Relaxed structures: Fm-3m LaBi(100) on Pnma SrCO3(101)

5 cells of LaBi(100) on 2 of SrCO3(101), with [031] along [010]; the film is strained by −1.9% and −2.6% in the plane and +0.5% along its normal. The learned potential PET-MAD placed the film on the substrate, for up to three pairs of terminations. DFT then relaxed up to 6 Å on each side of the interface, with the rest of the substrate held and the rest of the film rigid, and the same atoms of each slab alone.

The interface (20 Bi, 32 C, 20 La, 96 O and 32 Sr atoms), relaxed in r2SCAN+rVV10:
200
Lattice="10.2148 0 0 0 10.2787 0 0 0 44.8" pbc="T T F"
O 2.699 10.059 6.872
O 4.949 10.053 6.877
O 7.807 10.059 6.872
O 10.057 10.053 6.877
C 3.825 0.295 7.193
C 8.932 0.295 7.193
Sr 1.27 1.914 7.355
Sr 6.378 1.914 7.355
O 0.164 4.204 7.7
O 2.385 4.184 7.726
O 5.272 4.204 7.7
O 7.492 4.184 7.726
O 3.827 1.422 7.854
O 8.934 1.422 7.854
C 1.277 4.77 7.975
C 6.384 4.77 7.975
Sr 1.274 8.334 8.012
Sr 6.381 8.334 8.012
O 1.282 5.925 8.583
O 6.389 5.925 8.583
O 3.829 7.765 8.711
O 8.937 7.765 8.711
Sr 3.829 5.321 9.495
Sr 8.936 5.321 9.495
C 3.829 8.764 9.516
C 8.936 8.764 9.516
O 1.277 1.886 9.789
O 6.384 1.886 9.789
O 2.717 9.291 9.896
O 4.94 9.289 9.9
O 7.824 9.291 9.896
O 10.048 9.289 9.9
C 1.278 3.012 10.422
C 6.385 3.012 10.422
Sr 3.83 1.368 10.455
Sr 8.938 1.368 10.455
O 2.391 3.546 10.772
O 7.498 3.546 10.772
O 0.164 3.553 10.76
O 5.271 3.553 10.76
O 2.717 6.633 11.649
O 7.825 6.633 11.649
O 4.944 6.63 11.654
O 10.051 6.63 11.654
C 3.831 7.151 12.034
C 8.938 7.151 12.034
Sr 1.277 8.806 11.983
Sr 6.384 8.806 11.983
O 0.158 0.875 12.52
O 2.395 0.875 12.52
O 5.266 0.875 12.52
O 7.503 0.875 12.52
O 3.831 8.241 12.725
O 8.938 8.241 12.725
Sr 1.277 4.817 12.792
Sr 6.384 4.817 12.792
C 1.277 1.408 12.893
C 6.384 1.408 12.893
O 3.831 4.31 13.575
O 8.938 4.31 13.575
O 1.277 2.426 13.685
O 6.384 2.426 13.685
C 3.831 5.328 14.367
C 8.938 5.328 14.367
Sr 3.831 1.919 14.468
Sr 8.938 1.919 14.468
O 1.277 8.774 14.535
O 6.384 8.774 14.535
O 2.712 5.861 14.74
O 4.949 5.861 14.74
O 7.82 5.861 14.74
O 10.056 5.861 14.74
C 1.277 9.864 15.226
C 6.384 9.864 15.226
Sr 3.831 8.209 15.277
Sr 8.938 8.209 15.277
O 0.158 0.116 15.601
O 2.395 0.116 15.601
O 5.266 0.116 15.601
O 7.503 0.116 15.601
O 2.712 3.217 16.496
O 4.949 3.217 16.496
O 7.82 3.217 16.496
O 10.056 3.217 16.496
Sr 1.277 5.403 16.82
Sr 6.384 5.403 16.82
C 3.831 3.748 16.871
C 8.938 3.748 16.871
O 0.158 7.751 17.357
O 2.395 7.751 17.357
O 5.266 7.751 17.357
O 7.503 7.751 17.357
Sr 1.277 1.415 17.63
Sr 6.384 1.415 17.63
O 3.831 4.838 17.562
O 8.938 4.838 17.562
C 1.277 8.283 17.73
C 6.384 8.283 17.73
O 3.831 0.907 18.412
O 8.938 0.907 18.412
O 1.277 9.302 18.523
O 6.384 9.302 18.523
C 3.831 1.925 19.204
C 8.938 1.925 19.204
Sr 3.831 8.794 19.305
Sr 8.938 8.794 19.305
O 1.277 5.37 19.372
O 6.384 5.37 19.372
O 2.712 2.458 19.577
O 4.949 2.458 19.577
O 7.82 2.458 19.577
O 10.056 2.458 19.577
Sr 8.925 4.799 20.112
C 6.38 6.431 20.107
C 1.269 6.463 20.053
Sr 3.813 4.804 20.162
O 0.153 6.991 20.419
O 2.383 6.993 20.423
O 7.491 6.947 20.519
O 5.265 6.951 20.493
O 2.741 10.134 21.234
O 10.062 10.1 21.21
O 4.95 9.963 21.523
O 7.853 9.954 21.515
Sr 6.409 1.938 21.608
Sr 1.288 2.023 21.615
C 3.841 0.32 21.709
C 8.968 0.303 21.681
O 0.119 4.429 22.14
O 8.97 1.464 22.242
O 5.242 4.247 22.244
O 7.479 4.282 22.22
O 3.861 1.451 22.32
O 2.339 4.377 22.333
Sr 1.314 8.339 22.445
C 6.355 4.771 22.623
C 1.202 4.94 22.602
Sr 6.333 8.13 22.655
O 1.156 5.973 23.363
O 3.822 7.466 23.382
O 6.359 5.747 23.458
O 9.961 9.469 24.012
O 1.393 1.746 24.101
O 6.517 1.835 24.115
O 8.447 7.825 24.05
O 2.86 9.331 24.091
Sr 8.895 5.379 24.205
C 3.824 8.503 24.155
Sr 3.788 5.135 24.305
C 8.921 8.934 24.518
Sr 9.158 1.529 24.704
Sr 4.045 1.074 24.811
C 1.461 2.823 24.818
C 6.46 2.903 24.832
O 0.486 3.64 24.839
O 4.848 8.751 24.914
O 5.34 3.378 25.227
O 7.552 3.475 25.219
O 2.532 3.01 25.523
O 8.305 9.57 25.467
La 6.559 3.941 27.7
Bi 7.646 6.928 27.739
La 4.586 8.162 27.732
Bi 1.504 9.17 27.709
Bi 5.529 0.92 27.923
Bi 3.546 5.16 27.915
La 8.589 10.004 27.924
Bi 9.603 2.881 27.987
La 2.449 2.05 28.054
La 0.485 6.041 28.104
La 5.564 0.904 31.216
Bi 6.573 3.975 31.192
La 3.55 5.039 31.219
La 7.579 7.041 31.174
Bi 4.548 8.114 31.161
La 1.488 9.137 31.186
Bi 8.62 10.113 31.246
Bi 2.495 1.951 31.283
La 9.612 2.933 31.253
Bi 0.453 6.04 31.276
Bi 5.557 0.898 34.535
Bi 9.643 2.954 34.535
Bi 3.514 5.01 34.535
Bi 7.6 7.065 34.535
Bi 1.471 9.121 34.535
La 2.495 1.929 34.568
La 6.581 3.985 34.568
La 0.452 6.041 34.568
La 4.538 8.096 34.568
La 8.624 10.152 34.568
La 5.557 0.903 37.751
La 9.643 2.959 37.751
La 3.514 5.014 37.751
La 7.6 7.07 37.751
La 1.471 9.126 37.751
Bi 2.494 1.929 37.886
Bi 6.58 3.984 37.886
Bi 0.452 6.04 37.886
Bi 4.537 8.096 37.886
Bi 8.623 10.152 37.886

The strained slab of Fm-3m LaBi(100) alone (20 Bi and 20 La atoms), relaxed in r2SCAN+rVV10:
40
Lattice="10.2148 0 0 0 10.2787 0 0 0 23.04" pbc="T T F"
Bi 5.507 0.89 6.469
Bi 9.593 2.946 6.469
Bi 3.464 5.002 6.469
Bi 7.55 7.057 6.469
Bi 1.421 9.113 6.469
La 2.442 1.918 6.632
La 6.529 3.974 6.632
La 0.4 6.029 6.632
La 4.486 8.085 6.632
La 8.571 10.141 6.632
La 5.507 0.889 9.848
La 9.592 2.945 9.848
La 3.464 5.001 9.848
La 7.55 7.057 9.848
La 1.421 9.113 9.848
Bi 2.442 1.917 9.886
Bi 6.528 3.973 9.886
Bi 0.399 6.029 9.886
Bi 4.485 8.085 9.886
Bi 8.571 10.14 9.886
Bi 5.506 0.887 13.172
La 2.444 1.918 13.205
Bi 9.592 2.943 13.172
La 6.53 3.974 13.205
Bi 3.463 4.999 13.172
La 0.401 6.03 13.205
Bi 7.549 7.054 13.172
La 4.487 8.085 13.205
Bi 1.42 9.11 13.172
La 8.573 10.141 13.205
La 5.506 0.892 16.387
La 9.592 2.948 16.387
La 3.463 5.003 16.387
La 7.549 7.059 16.387
La 1.421 9.115 16.387
Bi 2.444 1.918 16.523
Bi 6.529 3.974 16.523
Bi 0.401 6.029 16.523
Bi 4.487 8.085 16.523
Bi 8.572 10.141 16.523
